Relaxed structures from a DFT study of Mo(CH3)Cl4 adsorbed on Mo(321)

They can include metastable forms and reference structures, such as a clean host or a free molecule. Learned potentials proposed many of the starting structures, and made any amorphous part.

A slab (CCl4H3Mo67), relaxed in rev-vdW-DF2 with the first 30 atoms held:
75
Lattice="9.9571 0 0 -1.9914 11.1768 0 0 0 25" pbc="T T F"
Mo 0 0 6
Mo 7.966 1.863 6
Mo 5.974 3.726 6
Mo 3.983 5.588 6
Mo 1.991 7.451 6
Mo 0 9.314 6
Mo 2.987 0.532 6.841
Mo 0.996 2.395 6.841
Mo 8.961 4.258 6.841
Mo 6.97 6.121 6.841
Mo 4.978 7.983 6.841
Mo 2.987 9.846 6.841
Mo 5.974 1.065 7.683
Mo 3.983 2.927 7.683
Mo 1.991 4.79 7.683
Mo 0 6.653 7.683
Mo 7.966 8.516 7.683
Mo 5.974 10.379 7.683
Mo 8.961 1.597 8.525
Mo 6.97 3.46 8.525
Mo 4.978 5.322 8.525
Mo 2.987 7.185 8.525
Mo 0.996 9.048 8.525
Mo -0.996 10.911 8.525
Mo 3.983 0.266 9.366
Mo 1.991 2.129 9.366
Mo 0 3.992 9.366
Mo 7.966 5.854 9.366
Mo 5.974 7.717 9.366
Mo 3.983 9.58 9.366
Mo 6.97 0.8 10.184
Mo 4.989 2.662 10.236
Mo 2.999 4.53 10.219
Mo 1.017 6.387 10.222
Mo -0.978 8.253 10.216
Mo 6.986 10.109 10.204
Mo 0.023 1.324 11.039
Mo 8.008 3.183 11.051
Mo 6.02 5.044 11.058
Mo 4.03 6.902 11.076
Mo 2.031 8.771 11.071
Mo 0.04 10.627 11.081
Mo 4.977 0.011 11.925
Mo 2.998 1.863 11.86
Mo 1.026 3.714 11.931
Mo -0.982 5.583 11.86
Mo 6.999 7.45 11.922
Mo 4.991 9.315 11.86
Mo 7.928 0.541 12.672
Mo 5.952 2.421 12.754
Mo 3.993 4.248 12.781
Mo 1.984 6.104 12.761
Mo 0.016 7.941 12.778
Mo 7.96 9.83 12.764
Mo 0.979 1.062 13.537
Mo 8.947 2.928 13.526
Mo 6.989 4.833 13.455
Mo 4.963 6.689 13.458
Mo 3.009 8.56 13.485
Mo 1.009 10.325 13.512
Mo 3.913 1.641 14.302
Mo 2.068 3.446 14.3
Mo -0.037 5.342 14.328
Mo 8.014 7.09 14.314
Mo 6.039 9.152 14.343
Mo 4.095 10.887 14.299
Mo 8.834 0.509 14.988
Cl 2.091 0.092 15.659
Cl 5.354 1.012 16.236
Cl 1.179 4.563 16.309
Cl 7.157 8.177 16.332
C 8.809 1.503 16.866
H 8.119 2.354 16.963
H -0.137 1.803 17.186
H 8.457 0.678 17.524

A slab (CCl4H3Mo67), relaxed in rev-vdW-DF2 with the first 30 atoms held:
75
Lattice="9.9571 0 0 -1.9914 11.1768 0 0 0 25" pbc="T T F"
Mo 0 0 6
Mo 7.966 1.863 6
Mo 5.974 3.726 6
Mo 3.983 5.588 6
Mo 1.991 7.451 6
Mo 0 9.314 6
Mo 2.987 0.532 6.841
Mo 0.996 2.395 6.841
Mo 8.961 4.258 6.841
Mo 6.97 6.121 6.841
Mo 4.978 7.983 6.841
Mo 2.987 9.846 6.841
Mo 5.974 1.065 7.683
Mo 3.983 2.927 7.683
Mo 1.991 4.79 7.683
Mo 0 6.653 7.683
Mo 7.966 8.516 7.683
Mo 5.974 10.379 7.683
Mo 8.961 1.597 8.525
Mo 6.97 3.46 8.525
Mo 4.978 5.322 8.525
Mo 2.987 7.185 8.525
Mo 0.996 9.048 8.525
Mo -0.996 10.911 8.525
Mo 3.983 0.266 9.366
Mo 1.991 2.129 9.366
Mo 0 3.992 9.366
Mo 7.966 5.854 9.366
Mo 5.974 7.717 9.366
Mo 3.983 9.58 9.366
Mo 6.973 0.795 10.186
Mo 4.986 2.661 10.236
Mo 3.002 4.532 10.208
Mo 1.026 6.385 10.22
Mo -0.976 8.243 10.212
Mo 6.989 10.105 10.209
Mo 0.013 1.318 11.046
Mo 6.014 5.051 11.036
Mo 8.007 3.177 11.064
Mo 4.033 6.901 11.075
Mo 2.038 8.773 11.069
Mo 0.038 10.621 11.081
Mo 4.981 0.005 11.92
Mo 2.988 1.855 11.861
Mo 1.038 3.705 11.921
Mo -0.951 5.561 11.896
Mo 7.01 7.437 11.924
Mo 4.999 9.316 11.869
Mo 7.926 0.542 12.7
Mo 5.95 2.423 12.722
Mo 4.005 4.262 12.773
Mo 2.041 6.138 12.767
Mo 0.043 7.941 12.775
Mo 7.988 9.809 12.774
Mo 6.963 4.843 13.482
Mo 4.981 6.662 13.465
Mo 3.026 8.576 13.497
Mo 1.022 10.32 13.517
Mo 0.961 1.043 13.552
Mo 8.958 2.853 13.579
Mo 2.039 3.504 14.242
Mo -0.022 5.274 14.222
Mo 3.905 1.642 14.266
Mo 7.987 7.164 14.3
Mo 6.043 9.144 14.342
Mo 4.072 10.922 14.299
Mo 8.887 0.317 15.039
Cl 2.157 0.111 15.661
Cl 8.162 4.09 15.676
Cl 5.404 1.137 16.201
Cl 7.121 8.134 16.362
C 8.922 0.906 17.08
H -0.106 1.456 17.305
H 8.051 1.52 17.355
H 6.922 11.143 17.666

A slab (CCl4H3Mo67), relaxed in rev-vdW-DF2 with the first 30 atoms held:
75
Lattice="9.9571 0 0 -1.9914 11.1768 0 0 0 25" pbc="T T F"
Mo 0 0 6
Mo 7.966 1.863 6
Mo 5.974 3.726 6
Mo 3.983 5.588 6
Mo 1.991 7.451 6
Mo 0 9.314 6
Mo 2.987 0.532 6.841
Mo 0.996 2.395 6.841
Mo 8.961 4.258 6.841
Mo 6.97 6.121 6.841
Mo 4.978 7.983 6.841
Mo 2.987 9.846 6.841
Mo 5.974 1.065 7.683
Mo 3.983 2.927 7.683
Mo 1.991 4.79 7.683
Mo 0 6.653 7.683
Mo 7.966 8.516 7.683
Mo 5.974 10.379 7.683
Mo 8.961 1.597 8.525
Mo 6.97 3.46 8.525
Mo 4.978 5.322 8.525
Mo 2.987 7.185 8.525
Mo 0.996 9.048 8.525
Mo -0.996 10.911 8.525
Mo 3.983 0.266 9.366
Mo 1.991 2.129 9.366
Mo 0 3.992 9.366
Mo 7.966 5.854 9.366
Mo 5.974 7.717 9.366
Mo 3.983 9.58 9.366
Mo 6.991 0.791 10.215
Mo 4.996 2.646 10.212
Mo 3.002 4.52 10.204
Mo 1.014 6.388 10.209
Mo -0.972 8.247 10.22
Mo 6.997 10.113 10.226
Mo 0.026 1.329 11.071
Mo 7.995 3.162 11.054
Mo 6.014 5.029 11.071
Mo 4.024 6.9 11.063
Mo 2.027 8.762 11.07
Mo 0.034 10.637 11.084
Mo 1.014 3.73 11.838
Mo 3.009 1.867 11.921
Mo -0.962 5.546 11.887
Mo 7.016 7.423 11.901
Mo 5.015 9.28 11.897
Mo 3.012 11.157 11.909
Mo 7.966 0.502 12.739
Mo 5.972 2.37 12.742
Mo 4.047 4.254 12.72
Mo 2.011 6.092 12.762
Mo 0.02 7.945 12.774
Mo 7.982 9.834 12.754
Mo 6.971 4.837 13.475
Mo 4.955 6.677 13.482
Mo 2.952 8.537 13.483
Mo 0.99 10.409 13.482
Mo 0.948 1.12 13.58
Mo 8.947 2.928 13.597
Mo 7.973 7.16 14.229
Mo 5.955 8.991 14.211
Mo 3.978 10.872 14.225
Mo 4.001 1.565 14.274
Mo 2.061 3.507 14.272
Mo 0.047 5.245 14.323
Cl 7.936 2.564 15.831
Cl 0.657 0.329 15.895
Mo 0.375 2.743 16.038
Cl 3.01 2.663 16.387
Cl -0.109 5.13 16.718
C 0.252 2.439 18.211
H 0.458 1.397 18.49
H 9.215 2.727 18.581
H 1.006 3.095 18.672
